Relaxed point defects in NaTl4In5Se10 (I4/m)

Each is one defect in a periodic cell, named by the atoms that it adds and removes. Nearby atoms may have rearranged, and its site needn't be the most stable one. Unless it was free, the lattice is the bulk crystal's, which may come from another functional.

One interstitial Tl atom (In20Na4Se40Tl17, charge +2, atomic moments summing to 0.7 μB), relaxed in r2SCAN+rVV10:
81
Lattice="-7.9858 -7.9858 0 7.9858 -7.9858 0 -3.9929 -3.9929 17.1278" pbc="T T T"
Se -1.339 -13.498 0.012
Se 1.301 -10.495 0.01
Se -2.503 -9.366 0.02
Se 5.505 -9.294 0.016
Se -5.48 -6.704 0.007
Se 2.512 -6.651 0.002
Se -1.287 -5.517 -0.001
Se 1.35 -2.511 0.025
Tl -3.959 -4.003 0.37
Tl -3.993 -12.021 1.715
In -0.032 -11.991 1.701
In -4.013 -8.062 1.704
Na -8.026 -8.035 1.744
In 3.984 -7.977 1.702
In 0.038 -4.025 1.703
Na -0.029 -8.016 1.756
Tl -4.019 -4.031 3.224
Se -2.547 -14.624 3.407
Se 1.29 -13.48 3.407
Se -1.372 -10.542 3.406
Se -5.465 -9.396 3.41
Se 2.514 -9.314 3.406
Se -2.542 -6.717 3.404
Se 1.351 -5.483 3.415
Se -1.319 -2.554 3.4
Tl -4.01 -12.004 5.098
In -0.04 -11.993 5.13
In -4.008 -8.061 5.13
Tl -8.003 -8.029 5.06
In 3.98 -7.969 5.13
In 0.008 -4.032 5.131
Tl -0.019 -8.018 5.226
Tl 3.966 -12.001 6.095
Se -6.578 -10.615 6.845
Se -1.439 -13.385 6.851
Se 1.364 -10.608 6.866
Se -2.617 -9.433 6.866
Se 5.364 -9.381 6.865
Se -5.387 -6.638 6.856
Se 2.597 -6.58 6.857
Se -1.398 -5.402 6.876
Tl -0.02 -15.98 8.305
In -7.964 -11.983 8.584
Tl -4.008 -11.993 8.55
In -0.051 -12.005 8.583
In -3.969 -8.007 8.588
Tl -0.011 -7.996 8.621
In 3.956 -7.981 8.588
Tl -3.98 -3.985 9.145
Se -2.587 -14.592 10.291
Se -6.618 -13.405 10.308
Se 1.361 -13.384 10.304
Se -9.364 -10.574 10.301
Se -1.396 -10.564 10.296
Se -5.41 -9.382 10.292
Se 2.564 -9.361 10.317
Se -2.576 -6.626 10.316
Tl -7.981 -7.988 11.532
Tl -4.001 -11.981 11.926
In -4.002 -15.954 12.026
In -8.004 -12.008 12.03
In -0.005 -11.945 12.024
In -3.993 -8.025 12.027
Tl -0.011 -7.984 12.085
Tl 3.971 -11.988 12.281
Se -2.661 -17.435 13.745
Se -5.352 -14.521 13.748
Se -1.443 -13.321 13.743
Se -6.528 -10.652 13.734
Se 1.45 -10.605 13.746
Se -2.627 -9.45 13.748
Se -5.331 -6.551 13.748
Se -1.451 -5.369 13.764
Tl -8 -8.02 14.574
Na -3.923 -11.981 15.341
In -4.03 -15.984 15.449
In -7.948 -12.017 15.45
In 0.01 -11.97 15.444
In -3.953 -7.986 15.448
Tl 0.01 -7.994 15.472
Na -3.898 -3.969 15.562

One interstitial In atom (In21Na4Se40Tl16, charge +3), relaxed in r2SCAN+rVV10:
81
Lattice="-7.9858 -7.9858 0 7.9858 -7.9858 0 -3.9929 -3.9929 17.1278" pbc="T T T"
Se -1.356 -13.472 0.034
Se -5.462 -6.655 0.004
Se 2.518 -6.641 0.008
Se 1.359 -2.516 0.022
Tl -3.921 -4.083 1.006
In 0.021 -11.973 1.682
In -4.013 -8.049 1.686
Na 0.008 -8.017 1.698
In 4.01 -7.99 1.679
In 0.045 -4.043 1.686
Tl -3.956 -12.024 1.753
Na -7.977 -8.032 1.908
Se -1.334 -2.533 3.347
Se -2.541 -14.658 3.427
Se 1.354 -13.495 3.36
Se -1.319 -10.548 3.422
Se -5.441 -9.356 3.441
Se 2.507 -9.348 3.352
Se -2.515 -6.669 3.351
Se 1.344 -5.47 3.445
Tl 3.982 -11.981 3.988
In 0.008 -12.061 5.088
Tl -3.996 -11.987 5.117
In -3.935 -8.002 5.095
In 3.924 -7.998 5.09
In -0.004 -3.958 5.092
Tl -8 -8.015 5.176
Tl -0.009 -8.014 5.19
Se -1.407 -13.374 6.842
Se 1.52 -10.713 6.826
Se -6.578 -10.617 6.84
Se 5.276 -9.515 6.826
Se -2.62 -9.414 6.85
Se 2.615 -6.588 6.845
Se -5.278 -6.488 6.832
Se -1.519 -5.301 6.834
In -3.988 -4.012 6.812
Tl -7.993 -7.996 8.475
In -7.985 -11.953 8.578
Tl -3.989 -12.003 8.585
In 0.008 -12.043 8.578
In -3.939 -7.983 8.582
Tl -0.007 -8.007 8.599
In 3.939 -8.009 8.579
Tl -3.988 -3.987 9.633
Se -2.555 -14.64 10.243
Se -6.64 -13.422 10.254
Se 1.374 -13.444 10.307
Se -1.331 -10.564 10.255
Se -9.34 -10.543 10.311
Se -5.413 -9.351 10.251
Se 2.545 -9.355 10.325
Se -2.535 -6.643 10.322
Tl -7.952 -8.026 11.834
Tl -3.987 -11.992 11.94
In -3.968 -15.959 12.019
In -7.967 -12.015 12.02
In 0.024 -11.96 12.013
In -3.994 -8.031 12.022
Tl 0.011 -8.002 12.135
Tl -3.963 -4.034 12.572
Se -5.341 -14.518 13.718
Se -1.449 -13.321 13.709
Se -6.529 -10.616 13.704
Se -2.631 -9.454 13.739
Se -5.343 -6.549 13.735
Se -2.646 -17.433 13.751
Se 1.473 -10.633 13.755
Se -1.433 -5.357 13.762
Tl -0.078 -15.911 15.013
In -4.048 -15.986 15.442
In -7.943 -11.956 15.438
Na -3.96 -11.987 15.366
In -0.019 -11.982 15.44
In -3.959 -7.98 15.441
Tl -0.011 -7.96 15.511
Na 3.943 -11.957 15.823
Se -2.639 -14.514 17.097
Se -6.501 -13.345 17.126
Se 1.472 -13.346 17.118
Se -5.312 -9.487 17.113

One interstitial In atom (In21Na4Se40Tl16, charge +1), relaxed in r2SCAN+rVV10:
81
Lattice="-7.9858 -7.9858 0 7.9858 -7.9858 0 -3.9929 -3.9929 17.1278" pbc="T T T"
Se -1.342 -13.476 0.024
Se 1.296 -10.481 0.013
Se -2.507 -9.367 0
Se 5.513 -9.28 0.038
Se -5.497 -6.725 0.01
Se 2.518 -6.642 0.009
Se -1.26 -5.536 0.017
Tl -3.937 -4.019 0.825
Tl -3.966 -12.001 1.72
In -0.004 -11.986 1.712
In -3.994 -8.05 1.697
In 4.004 -7.949 1.716
In 0.059 -4.018 1.698
Na -0.002 -8.005 1.759
Na -7.95 -7.984 1.917
Se -2.544 -14.606 3.437
Se 1.29 -13.493 3.409
Se -1.367 -10.554 3.414
Se -5.429 -9.39 3.414
Se 2.502 -9.268 3.4
Se -2.489 -6.734 3.379
Se 1.379 -5.45 3.426
Se -1.259 -2.502 3.381
Tl -3.978 -3.988 3.77
Tl -4.004 -11.999 5.114
In -0.04 -12.02 5.129
In -3.954 -8.048 5.113
In 3.971 -7.964 5.138
In 0.028 -3.988 5.122
Tl -7.984 -8.03 5.181
Tl -0.005 -8.018 5.184
In -4.028 -4.038 6.587
Se -5.387 -6.658 6.835
Se -1.432 -13.385 6.873
Se -6.563 -10.605 6.866
Se 1.341 -10.601 6.863
Se -2.6 -9.426 6.875
Se 5.377 -9.362 6.873
Se 2.599 -6.571 6.876
Se -1.364 -5.395 6.852
Tl -0.03 -15.98 8.463
In -4.004 -15.941 8.597
In -7.953 -11.992 8.583
Tl -4.001 -11.99 8.566
In -0.047 -11.995 8.593
In -3.978 -8.014 8.583
Tl -0.008 -7.992 8.586
Tl 4.006 -11.945 9.447
Se -2.563 -14.591 10.317
Se -6.598 -13.404 10.309
Se 1.351 -13.402 10.31
Se -9.322 -10.562 10.313
Se -1.387 -10.573 10.321
Se -5.394 -9.384 10.305
Se 2.569 -9.329 10.326
Se -2.561 -6.645 10.305
Tl -7.933 -8.016 11.762
In -3.975 -15.949 12.042
In -7.968 -12.012 12.038
Tl -3.978 -11.983 11.956
In -0.005 -11.971 12.042
In -3.968 -8.028 12.031
Tl 0.015 -8.006 12.048
Tl 3.991 -11.974 12.473
Se -5.355 -14.522 13.744
Se -2.61 -9.465 13.744
Se -1.434 -5.394 13.739
Se -2.649 -17.428 13.77
Se -1.446 -13.336 13.759
Se -6.531 -10.649 13.756
Se 1.438 -10.619 13.766
Se -5.332 -6.582 13.751
Tl -0.062 -16.02 14.918
In -7.975 -12.019 15.447
Na -3.964 -12.013 15.396
In -3.954 -8.022 15.449
In -4.038 -15.968 15.464
In -0.002 -11.993 15.468
Tl -0.002 -8.004 15.464
Na -4.01 -4.018 15.757
Se -2.627 -6.521 17.123

One interstitial In atom (In21Na4Se40Tl16, charge +2, atomic moments summing to 0.6 μB), relaxed in r2SCAN+rVV10:
81
Lattice="-7.9858 -7.9858 0 7.9858 -7.9858 0 -3.9929 -3.9929 17.1278" pbc="T T T"
Se -1.348 -13.473 0.021
Se 5.485 -9.32 0
Se -5.472 -6.679 0.007
Se 2.519 -6.642 0.008
Se 1.357 -2.516 0.009
Tl -3.926 -4.055 0.976
Tl -3.961 -12.019 1.742
In 0.015 -11.982 1.689
In -4.004 -8.053 1.687
Na 0.011 -8.01 1.712
In 4.009 -7.977 1.691
In 0.049 -4.034 1.687
Na -7.975 -8.021 1.918
Se -2.54 -14.632 3.42
Se 1.33 -13.49 3.38
Se -1.34 -10.551 3.403
Se -5.438 -9.375 3.419
Se 2.511 -9.323 3.368
Se -2.508 -6.695 3.358
Se 1.365 -5.462 3.424
Se -1.305 -2.53 3.36
Tl -3.989 -3.999 3.956
Tl -3.993 -11.989 5.118
In -0.013 -12.033 5.1
In -3.948 -8.025 5.097
In 3.95 -7.985 5.102
In 0.016 -3.98 5.101
Tl -7.991 -8.017 5.182
Tl -0.006 -8.012 5.181
Se -1.418 -13.381 6.844
Se 1.431 -10.652 6.836
Se -6.568 -10.614 6.845
Se 5.328 -9.434 6.839
Se -5.332 -6.581 6.83
Se 2.61 -6.585 6.849
Se -1.434 -5.355 6.836
In -3.998 -4.02 6.775
Se -2.609 -9.422 6.85
Tl -0.014 -15.98 8.473
In -7.967 -11.976 8.575
Tl -3.991 -12.002 8.576
In -0.02 -12.016 8.573
In -3.959 -8.009 8.578
Tl -0.006 -8 8.597
In 3.96 -7.988 8.581
Tl 3.992 -11.975 9.6
Se -2.562 -14.616 10.272
Se -6.615 -13.415 10.278
Se 1.35 -13.43 10.3
Se -9.328 -10.553 10.305
Se -1.359 -10.572 10.282
Se -5.409 -9.376 10.273
Se 2.55 -9.339 10.321
Se -2.545 -6.654 10.31
Tl -7.955 -8.028 11.816
Tl -3.984 -11.986 11.946
In -3.976 -15.952 12.024
In -7.964 -12.011 12.022
In 0.009 -11.969 12.022
In -3.987 -8.036 12.02
Tl 0.008 -8.003 12.102
Tl -3.97 -4.01 12.562
Se -5.35 -14.516 13.727
Se -1.449 -13.332 13.729
Se -6.533 -10.623 13.724
Se -2.627 -9.454 13.744
Se -5.346 -6.57 13.734
Se -2.64 -17.418 13.756
Se 1.449 -10.621 13.755
Se -1.422 -5.374 13.75
Tl -0.075 -15.95 15.006
In -4.044 -15.971 15.448
In -7.953 -11.976 15.441
Na -3.962 -11.984 15.363
In -0.016 -11.984 15.447
In -3.965 -7.991 15.442
Tl -0.013 -7.97 15.499
Na 3.964 -11.963 15.803
Se -2.66 -14.496 17.113
Se -6.496 -13.348 17.121
Se -5.293 -9.502 17.122

Se in place of one Na atom (In20Na3Se41Tl16, charge +1), relaxed in r2SCAN+rVV10:
80
Lattice="-7.9858 -7.9858 0 7.9858 -7.9858 0 -3.9929 -3.9929 17.1278" pbc="T T T"
Se 1.345 -10.515 0.036
Se -2.536 -9.324 0.049
Se -1.341 -5.455 0.044
Se -1.245 -13.553 0.093
Se 5.574 -9.225 0.082
Se -5.57 -6.74 0.081
Se 2.536 -6.647 0.05
Se 1.252 -2.421 0.081
Se 0.004 -15.964 0.222
Tl -3.992 -3.998 1.647
Tl -3.996 -11.983 1.809
In 0.09 -11.989 1.785
In -4.026 -8.071 1.788
Na 0.002 -7.975 1.808
In 4.03 -7.899 1.788
In -0.078 -3.97 1.782
Se -1.349 -10.561 3.416
Se 2.585 -9.341 3.408
Se -2.582 -6.629 3.41
Se 1.354 -5.403 3.416
Se -2.604 -14.503 3.5
Se 1.459 -13.369 3.486
Se -5.377 -9.452 3.5
Se -1.458 -2.594 3.48
Tl -7.983 -7.987 4.735
Tl 3.988 -11.971 5.037
Tl -3.998 -11.977 5.237
In 0.015 -11.969 5.177
In -3.958 -8.015 5.178
Tl 0.003 -7.992 5.199
In 3.968 -7.959 5.176
In -0.021 -3.997 5.171
Se -1.398 -13.363 6.876
Se -6.591 -10.595 6.874
Se 1.399 -10.567 6.902
Se -2.574 -9.396 6.912
Se 5.374 -9.369 6.873
Se -5.37 -6.605 6.872
Se 2.577 -6.579 6.906
Se -1.398 -5.405 6.897
Tl -7.984 -7.983 8.318
Tl -3.994 -4.002 8.326
In -3.986 -15.964 8.608
In -7.958 -11.997 8.602
Tl -3.994 -11.986 8.612
In -0.028 -11.962 8.606
In -4.003 -7.998 8.611
Tl -0.002 -7.982 8.597
Se -2.596 -14.567 10.337
Se 1.366 -13.387 10.304
Se -9.355 -10.566 10.296
Se -5.394 -9.391 10.339
Se 2.574 -9.351 10.325
Se -2.577 -6.622 10.327
Se -6.591 -13.378 10.36
Se -1.398 -10.578 10.359
Tl -3.99 -3.988 11.551
Tl -0.003 -15.969 11.822
In -4.007 -15.957 12.048
In -7.997 -11.954 12.046
Tl -3.993 -11.977 12.011
In -3.981 -8.005 12.05
Tl 0.002 -7.985 12.003
In 0.009 -11.993 12.052
Se -2.588 -17.417 13.722
Se 1.446 -10.569 13.74
Se -5.401 -6.547 13.725
Se -1.445 -5.398 13.734
Se -5.35 -14.574 13.837
Se -1.401 -13.335 13.822
Se -6.587 -10.621 13.823
Se -2.638 -9.392 13.836
Na -3.995 -3.998 14.549
Tl -7.983 -7.982 15.271
Na -3.998 -11.986 15.406
Tl -0.001 -7.979 15.417
In -3.915 -16.027 15.462
In -8.025 -12.052 15.46
In 0.038 -11.906 15.462
In -4.072 -7.941 15.461

Se in place of one Na atom (In20Na3Se41Tl16, charge -1), loosely relaxed in r2SCAN+rVV10:
80
Lattice="-7.9858 -7.9858 0 7.9858 -7.9858 0 -3.9929 -3.9929 17.1278" pbc="T T T"
Se -2.605 -9.287 0.035
Na 0.052 -15.835 0.485
In -0.222 -11.568 1.492
Tl -4.046 -12.021 1.591
Tl -3.857 -3.895 1.63
In 3.943 -7.951 1.659
In -4.213 -7.897 1.651
Na -0.339 -7.775 1.676
In 0.018 -3.945 1.659
Se -6.514 -7.127 3.076
Se 1.413 -12.694 3.218
Se 2.479 -9.344 3.313
Se 1.3 -5.518 3.323
Se -2.599 -14.642 3.415
Se -1.557 -10.4 3.379
Se -5.347 -9.719 3.372
Se -2.668 -6.658 3.386
Se -1.425 -2.654 3.405
Tl -4.072 -12.163 5.049
In -4.085 -8.134 5.05
In -0.203 -11.798 5.118
In 3.918 -8.06 5.078
Tl -0.055 -7.991 5.113
In -0.055 -4.119 5.086
Tl -0.234 -16.197 5.197
Tl -4.017 -4.114 5.234
Se -1.415 -13.417 6.742
Se -6.602 -10.729 6.795
Se 1.363 -10.612 6.834
Se -2.624 -9.473 6.796
Se 5.223 -9.519 6.829
Se -5.417 -6.7 6.796
Se 2.547 -6.645 6.816
Se -1.455 -5.476 6.835
In -0.016 -12.077 8.51
Tl -3.999 -12.046 8.474
Tl -7.981 -8.108 8.493
Tl -0.04 -8.102 8.522
In 3.915 -8.058 8.532
In -3.981 -8.039 8.508
In -0.008 -4.106 8.527
Tl -4.009 -4.08 8.774
Se -2.578 -14.645 10.17
Se -6.569 -13.468 10.225
Se 1.365 -13.439 10.244
Se -9.347 -10.655 10.243
Se -1.393 -10.636 10.208
Se -5.397 -9.44 10.212
Se 2.574 -9.447 10.279
Se -2.602 -6.668 10.254
In -3.969 -16.002 11.927
In -7.913 -12.035 11.947
Tl -3.965 -12.044 11.873
In 0.028 -11.97 11.952
In -4.02 -8.062 11.959
Tl -7.973 -8.028 11.959
Tl 0.007 -8.012 11.953
Tl -3.936 -4.026 12.339
Se -2.559 -17.359 13.645
Se -5.347 -14.545 13.615
Se -6.461 -10.637 13.626
Se 1.44 -10.568 13.649
Se -1.401 -13.332 13.672
Se -2.615 -9.437 13.696
Se -5.377 -6.605 13.653
Se -1.34 -5.415 13.664
In -3.946 -15.943 15.323
In -7.921 -11.963 15.332
Na -3.833 -11.88 15.3
Tl 0.034 -15.912 15.372
In 0.057 -11.948 15.365
Tl 0.059 -7.951 15.355
In -3.95 -7.936 15.376
Se -2.716 -14.281 16.934
Se -9.345 -10.481 16.871
Se -1.445 -10.594 17.034
Se -5.358 -17.289 17.067
Se 1.446 -13.29 17.11
Se -5.317 -9.413 17.068
Se -2.6 -6.519 17.096

Se in place of one Na atom (In20Na3Se41Tl16, charge -3), relaxed in r2SCAN+rVV10:
80
Lattice="-7.9858 -7.9858 0 7.9858 -7.9858 0 -3.9929 -3.9929 17.1278" pbc="T T T"
Se -1.336 -5.038 0.17
Se -2.823 -9.191 0.255
Tl -4.036 -11.924 1.672
In -0.049 -11.887 1.692
Tl 3.945 -11.921 1.673
Se -7.563 -8.419 1.745
In 3.943 -7.94 1.671
Na -0.587 -7.463 1.69
In 0.071 -3.161 1.696
In -4.856 -8.046 1.753
Se 1.208 -5.189 3.203
Se -2.977 -6.647 3.278
Se -2.658 -14.574 3.42
Se 1.354 -13.262 3.406
Se -1.417 -10.498 3.441
Se 2.499 -9.313 3.38
Se -1.714 -2.658 3.664
Se -5.225 -9.761 3.834
Tl -7.958 -8.07 4.585
Tl -4.003 -12.183 5.139
In -0.028 -11.919 5.134
In 4.014 -8.077 5.11
Tl 0.056 -7.97 5.073
Tl -4.065 -4.154 5.138
In -0.09 -4.031 5.127
In -3.877 -8.099 5.206
Se -1.356 -13.387 6.852
Se -6.599 -10.71 6.878
Se 1.402 -10.561 6.873
Se 5.348 -9.456 6.882
Se -5.318 -6.662 6.891
Se 2.576 -6.685 6.854
Se -1.408 -5.478 6.897
Se -2.46 -9.416 6.964
Tl -7.954 -8.047 8.158
Tl -3.976 -12.026 8.472
In 0.026 -12.008 8.564
In 3.989 -8.054 8.577
In -3.914 -8.002 8.606
Tl 0.042 -8.015 8.593
In 0.003 -4.065 8.592
Tl -3.967 -4.046 8.609
Se -2.544 -14.617 10.225
Se -6.561 -13.423 10.305
Se 1.422 -13.416 10.265
Se -9.327 -10.601 10.303
Se -1.335 -10.599 10.295
Se -5.374 -9.413 10.252
Se 2.609 -9.401 10.339
Se -2.531 -6.631 10.347
Tl -3.946 -12.023 11.866
Tl -7.929 -8.005 11.872
In -3.933 -15.954 11.992
In -7.894 -11.965 12.026
In 0.073 -12.003 11.993
In -3.961 -8.077 11.998
Tl 0.069 -8.002 12.051
Tl -3.904 -4.039 12.149
Se -1.424 -13.374 13.648
Se -2.598 -17.379 13.697
Se -5.285 -14.487 13.697
Se 1.487 -10.674 13.733
Se -6.421 -10.631 13.747
Se -2.611 -9.58 13.659
Se -5.273 -6.606 13.687
Se -1.335 -5.318 13.716
Na -3.871 -12.087 15.273
Tl -7.832 -7.957 15.347
In -3.938 -15.951 15.423
In -0.054 -11.988 15.396
In -3.903 -8.09 15.38
Tl 0.111 -7.994 15.359
In -7.965 -11.889 15.473
Na 4.004 -11.839 16.139
Se -2.278 -6.675 16.729
Se -9.39 -10.276 16.888
Se -5.405 -17.303 17.095
Se -2.735 -14.376 17.109
Se 1.359 -13.327 17.09
Se -1.509 -10.61 17.061

Se in place of one Na atom (In20Na3Se41Tl16, charge -2, atomic moments summing to 0.6 μB), relaxed in r2SCAN+rVV10:
80
Lattice="-7.9858 -7.9858 0 7.9858 -7.9858 0 -3.9929 -3.9929 17.1278" pbc="T T T"
Se -1.353 -5.106 0.127
Se -2.736 -9.213 0.196
Se -7.5 -8.667 1.431
Tl -3.983 -11.974 1.734
In -0.036 -11.891 1.685
Tl 3.93 -11.916 1.676
In -4.669 -8.036 1.74
In 3.899 -7.955 1.672
Na -0.499 -7.546 1.679
In -0.007 -3.417 1.753
Se -2.863 -6.647 3.309
Se 1.244 -5.267 3.265
Se -2.658 -14.594 3.399
Se 1.365 -13.332 3.351
Se 2.495 -9.34 3.399
Se -1.4 -10.542 3.456
Se -1.688 -2.698 3.673
Se -5.213 -9.693 3.762
Tl -7.944 -8.123 4.484
In -0.003 -11.998 5.121
In 4.007 -8.072 5.113
Tl 0.044 -8.018 5.084
Tl -3.982 -12.153 5.179
In -3.848 -8.088 5.213
Tl -4.061 -4.17 5.151
In -0.082 -4.08 5.164
Se -1.354 -13.436 6.841
Se -6.608 -10.691 6.866
Se 1.394 -10.6 6.855
Se 5.374 -9.441 6.865
Se -5.347 -6.684 6.869
Se 2.584 -6.677 6.851
Se -1.417 -5.488 6.926
Se -2.477 -9.433 6.977
Tl -7.959 -8.057 8.231
Tl -3.996 -12.033 8.516
In -0.001 -12.016 8.56
In -3.935 -8.002 8.607
Tl 0.038 -8.016 8.586
In 4.006 -8.046 8.573
In -0.004 -4.052 8.6
Tl -3.993 -4.03 8.601
Se -2.557 -14.607 10.246
Se -6.565 -13.403 10.314
Se 1.408 -13.396 10.281
Se -9.334 -10.586 10.31
Se -1.349 -10.585 10.287
Se -5.381 -9.388 10.285
Se 2.607 -9.391 10.328
Se -2.555 -6.61 10.337
Tl -3.947 -11.973 11.901
Tl -7.947 -7.983 11.872
In -3.956 -15.952 12
In 0.058 -11.971 12
In -7.899 -11.945 12.035
In -3.982 -8.018 12.018
Tl 0.029 -7.967 12.046
Tl -3.91 -4.001 12.107
Se -2.614 -17.374 13.721
Se -5.307 -14.472 13.705
Se -1.454 -13.329 13.659
Se -6.423 -10.593 13.739
Se 1.456 -10.623 13.747
Se -2.616 -9.483 13.703
Se -5.292 -6.532 13.717
Se -1.345 -5.294 13.737
Na -3.872 -12.053 15.306
Tl -7.89 -7.903 15.336
In -3.948 -15.916 15.423
In -0.096 -11.935 15.403
In -3.936 -8.005 15.399
Tl 0.173 -7.933 15.397
In -7.93 -11.869 15.463
Na 3.937 -11.727 15.902
Se -9.368 -10.311 16.939
Se -2.264 -6.658 16.861
Se -5.4 -17.301 17.091
Se -2.722 -14.373 17.118
Se 1.306 -13.318 17.07
Se -1.546 -10.581 17.092

Se in place of one Tl atom (In20Na4Se41Tl15, charge +1), relaxed in r2SCAN+rVV10:
80
Lattice="-7.9858 -7.9858 0 7.9858 -7.9858 0 -3.9929 -3.9929 17.1278" pbc="T T T"
Tl -3.992 -11.991 1.513
In 0.014 -12.015 1.605
In -4.011 -7.997 1.588
In 3.997 -7.976 1.605
In 0.002 -3.963 1.588
Na -0.044 -7.991 1.654
Tl -3.982 -4.011 1.814
Se -2.565 -14.536 3.283
Se 1.461 -13.401 3.291
Se -1.342 -10.588 3.347
Se -5.391 -9.451 3.275
Se 2.613 -9.37 3.349
Se -2.582 -6.635 3.327
Se 1.361 -5.406 3.316
Se -1.435 -2.582 3.296
Na -7.962 -7.995 3.364
Tl -3.962 -12.014 4.944
In 0.101 -12.002 4.998
In -3.987 -8.098 4.973
In 4.052 -7.932 4.991
In -0.07 -4.005 4.978
Tl 0.031 -8.012 5.083
Tl -3.959 -3.991 5.193
Se -7.923 -8.034 6.469
Se -1.206 -13.57 6.709
Se -6.731 -10.423 6.69
Se -2.583 -9.403 6.733
Se 5.585 -9.242 6.724
Se -5.548 -6.788 6.699
Se 2.636 -6.611 6.737
Se 1.423 -10.61 6.761
Se -1.388 -5.384 6.752
In -3.928 -15.903 8.492
In 0.102 -12.051 8.491
Tl -3.968 -12.013 8.479
In -4.009 -8.104 8.478
Tl 0.036 -7.976 8.512
In -0.102 -3.918 8.486
Tl -4 -4.01 8.696
Tl 0.011 -15.958 9.48
Se -6.603 -13.313 10.104
Se -1.399 -10.633 10.093
Se 2.641 -9.367 10.136
Se -2.66 -6.615 10.139
Se -5.331 -9.507 10.213
Se -2.672 -14.468 10.255
Se 1.497 -13.292 10.295
Se -9.498 -10.653 10.267
In -4.037 -15.965 11.938
In -7.972 -12.013 11.927
In -0.048 -11.924 11.933
In -4.024 -7.988 11.919
Tl -0.048 -7.982 11.912
Tl -4.015 -11.967 11.974
Tl 3.97 -11.971 12.24
Tl -0.074 -15.959 12.545
Se -5.421 -14.515 13.623
Se -6.546 -10.615 13.631
Se 1.365 -10.531 13.636
Se -2.608 -9.411 13.61
Se -1.393 -5.403 13.646
Se -2.679 -17.372 13.683
Se -1.473 -13.294 13.66
Se -5.367 -6.574 13.66
In -7.972 -11.976 15.342
In -3.963 -7.997 15.341
Tl -0.006 -7.947 15.328
In -4.052 -15.907 15.359
Na -3.993 -11.942 15.363
In -0.017 -11.931 15.353
Tl -0.003 -15.925 15.723
Na 3.997 -11.957 16.196
Se -5.376 -17.4 17.037
Se -6.483 -13.304 17.043
Se 1.434 -13.317 17.021
Se -9.417 -10.604 17.025
Se -5.316 -9.472 17.037
Se -2.621 -6.529 17.027
Se -2.677 -14.465 17.06
Se -1.509 -10.635 17.07

Se in place of one In atom (In19Na4Se41Tl16, charge +1), relaxed in r2SCAN+rVV10:
80
Lattice="-7.9858 -7.9858 0 7.9858 -7.9858 0 -3.9929 -3.9929 17.1278" pbc="T T T"
Se 5.468 -9.327 0.018
Se 2.51 -6.647 0.014
Na -0.009 -15.975 1.725
Tl -3.997 -11.998 1.678
In 0 -11.98 1.674
Tl 3.991 -11.978 1.68
In -3.994 -7.991 1.684
Na 0.005 -7.983 1.726
In 3.985 -7.99 1.714
In -0.001 -3.992 1.68
Se -2.553 -14.607 3.421
Se 1.36 -13.426 3.388
Se -1.363 -10.537 3.386
Se -5.437 -9.356 3.389
Se 2.543 -9.359 3.426
Se -2.551 -6.628 3.39
Se 1.359 -5.435 3.391
Se -1.363 -2.549 3.391
Tl -4.034 -11.95 5.08
In 0.002 -11.975 5.072
Tl -7.957 -8.022 5.15
In -3.992 -7.992 5.109
Tl -0.027 -7.957 5.15
In 3.993 -7.991 5.127
Tl -3.959 -4.025 5.078
In -0.004 -3.991 5.105
Se -6.574 -10.601 6.835
Se -2.609 -9.404 6.831
Se -5.375 -6.577 6.828
Se -1.407 -5.377 6.837
Se -1.376 -13.335 6.876
Se 1.388 -10.61 6.858
Se 5.367 -9.401 6.856
Se 2.624 -6.577 6.856
In -3.995 -7.992 8.543
In -3.993 -15.977 8.584
Tl -4.027 -11.984 8.567
Se 0.021 -11.987 8.559
Tl -7.995 -8.038 8.561
Tl 0.002 -7.94 8.564
Tl -3.939 -4.012 8.561
In 0.008 -3.999 8.559
Se -1.343 -10.599 10.247
Se -2.573 -14.591 10.291
Se -6.601 -13.39 10.285
Se 1.362 -13.386 10.269
Se -9.365 -10.573 10.276
Se -5.405 -9.362 10.273
Se 2.575 -9.371 10.295
Se -2.577 -6.62 10.269
In -3.991 -15.972 12.01
In -7.984 -11.977 12.009
Tl -4.017 -11.993 11.973
Tl -8.013 -8.017 12.049
In -3.994 -7.985 12.002
Tl -3.962 -3.967 11.967
In 0.008 -11.984 12.051
Tl 0.034 -7.957 12.052
Se -2.633 -17.421 13.728
Se -5.349 -14.524 13.729
Se -1.441 -13.339 13.738
Se -6.54 -10.613 13.723
Se 1.446 -10.616 13.739
Se -2.63 -9.437 13.707
Se -5.356 -6.535 13.707
Se -1.438 -5.355 13.725
In -3.991 -15.974 15.433
In -7.98 -11.978 15.431
Na -3.999 -11.974 15.399
Tl -7.97 -7.988 15.442
In -3.992 -7.986 15.418
Tl -0.002 -7.974 15.443
Na -3.983 -4.003 15.397
In 0.002 -11.977 15.454
Se -5.331 -17.464 17.119
Se -2.651 -14.484 17.12
Se -6.504 -13.323 17.124
Se -9.463 -10.637 17.123
Se -5.331 -9.468 17.114
Se -2.658 -6.501 17.113
